Relaxed surfaces of ThMo6Se8 (R-3)

Miller indices refer to the conventional cell with roughly a = 9.4 Å, c = 11.8 Å. A slab's termination, or an adsorbate's site, needn't be the most stable one. Unless it was free, the lattice is the bulk crystal's, which may come from another functional.

A (11-20) slab (18 Mo, 24 Se and 3 Th atoms), relaxed in r2SCAN:
45
Lattice="6.7849 0 0 0.2363 9.6756 0 0 0 31.1606" pbc="T T F"
Se 4.228 0.51 7.776
Se 0.88 0.363 8.915
Mo 3.198 8.623 9.303
Se 5.352 7.138 9.578
Mo 3.022 1.448 9.81
Mo 5.214 0.033 10.094
Se 5.199 2.594 10.522
Se 1.896 6.994 10.753
Th 6.705 4.958 11.205
Mo 1.897 9.546 11.395
Mo 4.061 8.04 11.697
Se 1.775 2.524 11.837
Mo 3.962 1 12.243
Se 4.308 5.517 12.619
Se 6.237 9.115 12.618
Se 2.776 9.089 13.816
Se 0.936 5.514 13.853
Mo 2.951 3.889 14.024
Se 5.165 2.403 14.292
Mo 3.143 6.503 14.758
Mo 5.274 4.922 14.926
Se 1.672 2.322 15.523
Th 0 0 15.58
Se 5.349 7.353 15.637
Mo 1.747 4.754 16.234
Mo 3.878 3.172 16.403
Se 1.856 7.272 16.868
Mo 4.07 5.787 17.136
Se 4.245 0.586 17.344
Se 6.085 4.162 17.307
Se 0.784 0.56 18.542
Se 2.713 4.158 18.542
Mo 3.059 8.676 18.917
Se 5.246 7.152 19.323
Mo 2.96 1.635 19.463
Mo 5.124 0.129 19.765
Th 0.316 4.718 19.955
Se 5.125 2.681 20.407
Se 1.822 7.081 20.639
Mo 1.808 9.643 21.067
Mo 3.999 8.228 21.351
Se 1.669 2.537 21.582
Mo 3.823 1.052 21.858
Se 6.141 9.313 22.246
Se 2.793 9.166 23.385

A (10-11) slab (24 Mo, 32 Se and 4 Th atoms), relaxed in r2SCAN:
60
Lattice="6.7849 0 0 0.2363 13.5677 0 0 0 29.1857" pbc="T T F"
Se 5.194 2.911 8.528
Se 5.242 9.46 8.567
Se 1.942 2.049 8.957
Se 1.875 8.419 9.328
Se 4.313 12.831 9.349
Mo 3.145 10.566 9.413
Mo 3.148 4.141 9.488
Se 4.589 6.166 9.628
Th 6.494 0.652 9.719
Se 1.053 11.703 10.172
Se 1.049 5.306 10.322
Mo 3.891 1.851 10.61
Mo 4.046 8.525 10.63
Mo 5.373 10.823 10.731
Mo 5.399 4.092 10.857
Mo 1.782 3.11 11.476
Mo 1.887 9.705 11.559
Mo 3.199 5.346 11.747
Mo 3.207 12.052 11.669
Se 6.241 8.62 11.985
Se 6.094 1.881 12.205
Se 2.542 0.977 12.743
Se 2.829 7.74 12.925
Se 5.428 12.158 12.905
Mo 4.013 3.137 12.973
Mo 4.2 9.925 12.951
Se 5.345 5.286 13.092
Se 1.844 4.407 13.744
Se 1.966 11.135 13.771
Th 0.283 7.155 14.362
Th 0.307 13.429 14.824
Se 5.295 2.609 15.442
Se 5.41 9.449 15.414
Se 1.795 1.73 16.094
Mo 3.126 3.879 16.212
Mo 3.176 10.658 16.234
Se 1.948 8.426 16.281
Se 4.546 12.844 16.261
Se 4.597 6.039 16.443
Se 1.045 5.135 16.98
Se 1.135 11.963 17.201
Mo 3.94 1.67 17.439
Mo 4.169 8.532 17.517
Mo 5.489 10.879 17.627
Mo 5.357 3.906 17.71
Mo 1.74 2.924 18.329
Mo 2.002 9.761 18.454
Mo 3.248 5.165 18.576
Mo 3.329 12.059 18.556
Se 6.09 1.71 18.863
Se 6.322 8.881 19.014
Th 0.645 6.364 19.466
Se 2.551 0.85 19.557
Mo 3.992 2.875 19.697
Se 3.062 7.752 19.836
Mo 4.231 10.018 19.772
Se 5.5 12.164 19.857
Se 5.198 4.967 20.229
Se 2.134 11.123 20.619
Se 1.945 4.106 20.657

A (01-12) slab (18 Mo, 24 Se and 3 Th atoms), relaxed in r2SCAN:
45
Lattice="6.7849 0 0 0 9.5114 0 0 0 30.3327" pbc="T T F"
Se 4.983 0.065 7.695
Se 1.622 8.379 7.857
Mo 2.864 0.911 8.749
Mo 3.688 8.097 9.295
Se 0.668 1.89 9.689
Se 4.099 3.092 9.683
Mo 5.004 0.67 10.188
Mo 1.445 8.898 10.367
Th 0 4.62 10.567
Se 5.785 7.63 10.724
Se 2.332 6.476 10.861
Mo 2.727 1.546 11.321
Mo 3.623 8.615 11.914
Se 4.953 4.733 12.64
Se 4.925 1.173 12.774
Se 1.473 3.501 12.775
Se 1.427 9.488 12.848
Mo 2.76 5.628 13.522
Mo 3.697 3.209 14.214
Se 4.036 7.753 14.503
Se 0.583 6.561 14.555
Mo 4.923 5.4 15.065
Th 6.549 0 15.166
Mo 1.389 4.112 15.267
Se 2.277 1.759 15.829
Se 5.729 2.95 15.777
Mo 2.616 6.303 16.118
Mo 3.552 3.884 16.811
Se 4.885 0.023 17.484
Se 4.839 6.01 17.558
Se 1.387 8.339 17.559
Se 1.359 4.778 17.693
Mo 2.689 0.896 18.419
Mo 3.586 7.966 19.011
Se 3.981 3.036 19.472
Se 0.528 1.881 19.609
Th 6.313 4.891 19.766
Mo 4.867 0.614 19.966
Mo 1.309 8.841 20.145
Se 2.213 6.419 20.649
Se 5.645 7.622 20.644
Mo 2.624 1.414 21.037
Mo 3.448 8.601 21.583
Se 4.691 1.133 22.476
Se 1.329 9.446 22.637

A (21-31) slab (24 Mo, 32 Se and 4 Th atoms), relaxed in r2SCAN with the first 29 atoms held:
60
Lattice="6.7849 0 0 0.3544 15.2726 0 0 0 30.0065" pbc="T T F"
Se 6.194 6.573 12.023
Mo 4.166 8.16 12.238
Se 1.968 9.681 12.388
Se 2.037 14.515 12.713
Mo 5.282 1.908 12.905
Mo 3.141 3.457 13.167
Se 2.741 6.193 13.158
Se 4.635 12.351 13.836
Mo 4.235 15.087 13.826
Mo 1.739 1.363 14.089
Se 5.338 4.029 14.281
Se 5.408 8.863 14.606
Mo 3.209 10.384 14.756
Se 6.076 0.495 15.036
Th 0.236 6.233 15.003
Se 1.182 11.971 14.97
Mo 4.048 2.082 15.25
Se 1.85 3.603 15.401
Se 1.919 8.437 15.725
Mo 5.518 11.102 15.918
Se 2.623 0.115 16.171
Mo 3.377 12.651 16.18
Se 4.517 6.273 16.848
Mo 4.117 9.009 16.839
Mo 1.975 10.558 17.101
Se 5.574 13.223 17.294
Se 5.289 2.785 17.619
Mo 3.091 4.306 17.769
Se 1.063 5.893 17.983
Se 4.553 9.626 7.979
Se 5.284 6.079 8.26
Mo 3.251 7.585 8.658
Se 1.135 8.977 8.905
Se 2.078 5.456 9.082
Mo 5.489 8.14 9.872
Th 6.588 4.469 10.21
Mo 3.275 9.572 10.182
Mo 4.028 5.981 10.639
Se 4.201 3.109 10.77
Mo 1.874 7.476 10.945
Se 5.444 10.237 11.275
Se 5.533 14.952 11.521
Mo 3.034 1.14 11.798
Se 0.961 2.571 11.963
Th 7.005 12.317 12.384
Th 0.252 0.195 17.74
Se 6.287 9.778 18.04
Mo 4.244 11.248 18.204
Se 2.108 12.796 18.476
Se 1.876 2.189 18.857
Mo 5.418 5.068 18.959
Se 2.87 9.323 19.132
Mo 3.256 6.613 19.214
Mo 4.07 3.006 19.902
Mo 1.882 4.453 20.141
Se 5.434 7.193 20.369
Se 6.212 3.74 21.101
Mo 4.123 5.214 21.226
Se 2.011 6.641 21.411
Se 2.881 3.174 22.126
